Relaxed surfaces of TiMo2B4 (Immm)

Miller indices refer to the conventional cell with roughly a = 3.1 Å, b = 3.2 Å, c = 13.7 Å. A slab's termination, or an adsorbate's site, needn't be the most stable one. Unless it was free, the lattice is the bulk crystal's, which may come from another functional.

A (112) slab (20 B, 10 Mo and 5 Ti atoms), relaxed in r2SCAN:
35
Lattice="4.4063 0 0 -0.0657 7.206 0 0 0 24.0799" pbc="T T F"
B 1.131 1.54 7.427
B 0.031 5.692 7.618
B 0.056 0.178 7.816
Mo 3.326 2.101 7.768
Ti 2.172 6.563 7.888
B 3.298 4.505 8.103
Mo 1.105 3.803 8.157
B 3.404 0.715 9.44
Mo 1.178 1.403 9.727
B 2.266 5.038 9.652
Ti 0.052 5.865 9.971
Mo 3.371 3.111 10.157
B 2.261 6.695 10.195
B 1.182 3.806 10.417
B 1.267 0.045 11.569
Mo 3.46 0.756 11.769
B 0.134 4.353 11.772
Ti 2.335 5.187 12.04
Mo 1.275 2.412 12.311
B 0.129 6.021 12.308
B 3.468 3.123 12.511
B 3.488 6.568 13.662
Mo 1.364 0.057 13.923
B 2.408 3.679 13.885
Ti 0.211 4.509 14.109
Mo 3.557 1.765 14.353
B 2.404 5.336 14.428
B 1.331 2.453 14.64
Mo 3.564 6.571 15.923
B 1.371 5.87 15.977
Ti 2.497 3.812 16.192
Mo 1.409 1.067 16.312
B 0.273 2.99 16.264
B 0.232 4.682 16.462
B 3.604 1.628 16.653

A (110) slab (40 B, 20 Mo and 10 Ti atoms), relaxed in r2SCAN:
70
Lattice="4.4063 0 0 0 13.7226 0 0 0 25.7109" pbc="T T F"
B 2.214 0.834 7.433
B 2.214 12.889 7.433
Ti 4.361 0 7.461
B 1.093 1.863 8.215
B 1.093 11.859 8.215
Mo 3.312 2.492 8.498
B 3.342 4.866 8.469
B 3.342 8.856 8.469
Mo 3.312 11.23 8.498
Mo 1.112 4.214 8.624
Mo 1.112 9.509 8.624
B 2.276 5.989 9.313
B 2.276 7.733 9.313
Ti 0.049 6.861 9.486
Ti 2.238 0 9.637
B 0.048 0.866 9.57
B 0.048 12.856 9.57
Mo 1.162 2.556 10.609
B 1.213 5.071 10.624
B 1.213 8.652 10.624
Mo 1.162 11.167 10.609
B 3.378 1.818 10.661
Mo 3.393 4.313 10.701
Mo 3.393 9.409 10.701
B 3.378 11.905 10.661
B 0.139 5.99 11.715
Ti 2.337 6.861 11.706
B 0.139 7.733 11.715
Ti 0.103 0 11.792
B 2.323 0.876 11.787
B 2.323 12.846 11.787
Mo 1.263 4.299 12.831
Mo 1.263 9.424 12.831
B 1.259 1.817 12.855
Mo 3.472 2.563 12.88
B 3.476 5.044 12.856
B 3.476 8.679 12.856
Mo 3.472 11.16 12.88
B 1.259 11.905 12.855
B 2.412 5.985 13.924
Ti 0.225 6.861 13.919
B 2.412 7.737 13.924
Ti 2.397 0 14.005
B 0.189 0.871 13.996
B 0.189 12.851 13.996
Mo 1.342 2.548 15.01
B 1.357 5.044 15.05
B 1.357 8.679 15.05
Mo 1.342 11.175 15.01
B 3.521 1.791 15.087
Mo 3.573 4.306 15.102
Mo 3.573 9.417 15.102
B 3.521 11.932 15.087
B 0.281 5.995 16.141
Ti 2.497 6.861 16.074
B 0.281 7.727 16.141
Ti 0.28 0 16.225
B 2.458 0.872 16.398
B 2.458 12.851 16.398
Mo 3.623 2.647 17.087
Mo 3.623 11.075 17.087
B 1.393 1.995 17.242
Mo 1.423 4.369 17.213
Mo 1.423 9.354 17.213
B 1.393 11.728 17.242
B 3.642 4.998 17.496
B 3.642 8.725 17.496
B 2.521 6.028 18.278
Ti 0.374 6.861 18.25
B 2.521 7.695 18.278

A (001) slab (8 B, 4 Mo and 2 Ti atoms), relaxed in r2SCAN:
14
Lattice="3.0689 0 0 0 3.1619 0 0 0 26.6793" pbc="T T F"
Mo 1.534 0 7.484
B 0 1.581 8.063
B 1.534 1.581 9.03
Ti 0 0 9.934
B 1.534 1.581 10.798
B 0 1.581 11.731
Mo 1.534 0 12.473
Mo 0 1.581 14.206
B 1.534 0 14.948
B 0 0 15.881
Ti 1.534 1.581 16.745
B 0 0 17.649
B 1.534 0 18.617
Mo 0 1.581 19.196

A (015) slab (20 B, 10 Mo and 5 Ti atoms), relaxed in r2SCAN:
35
Lattice="3.0689 0 0 1.5345 10.4672 0 0 0 23.7389" pbc="T T F"
B 1.535 5.429 7.322
B 3.069 4.818 7.544
B 3.069 9.569 7.503
Mo 1.534 3.2 7.755
Ti 3.069 7.132 7.764
B 1.535 8.885 7.888
Mo 3.069 0.722 7.952
B 1.535 7.766 9.386
B 1.534 1.453 9.471
Mo 1.535 5.471 9.651
Ti 3.069 9.522 9.835
Mo 3.069 3.143 9.929
B 3.069 7.142 10.106
B 3.069 0.82 10.16
B 1.534 3.869 11.547
B 1.534 10.164 11.503
Mo 1.535 7.86 11.749
Ti 1.534 1.472 11.869
Mo 3.069 5.551 11.99
B 3.069 3.247 12.236
B 3.069 9.542 12.192
B 3.069 2.123 13.578
B 1.534 6.269 13.633
Mo 1.535 10.268 13.81
Ti 1.534 3.889 13.904
Mo 3.068 7.94 14.088
B 1.535 1.491 14.268
B 3.069 5.645 14.353
Mo 3.069 2.222 15.787
B 3.069 4.526 15.851
Ti 1.534 6.279 15.975
Mo 3.069 10.211 15.984
B 1.534 3.842 16.236
B 1.534 8.593 16.195
B 3.069 7.982 16.416
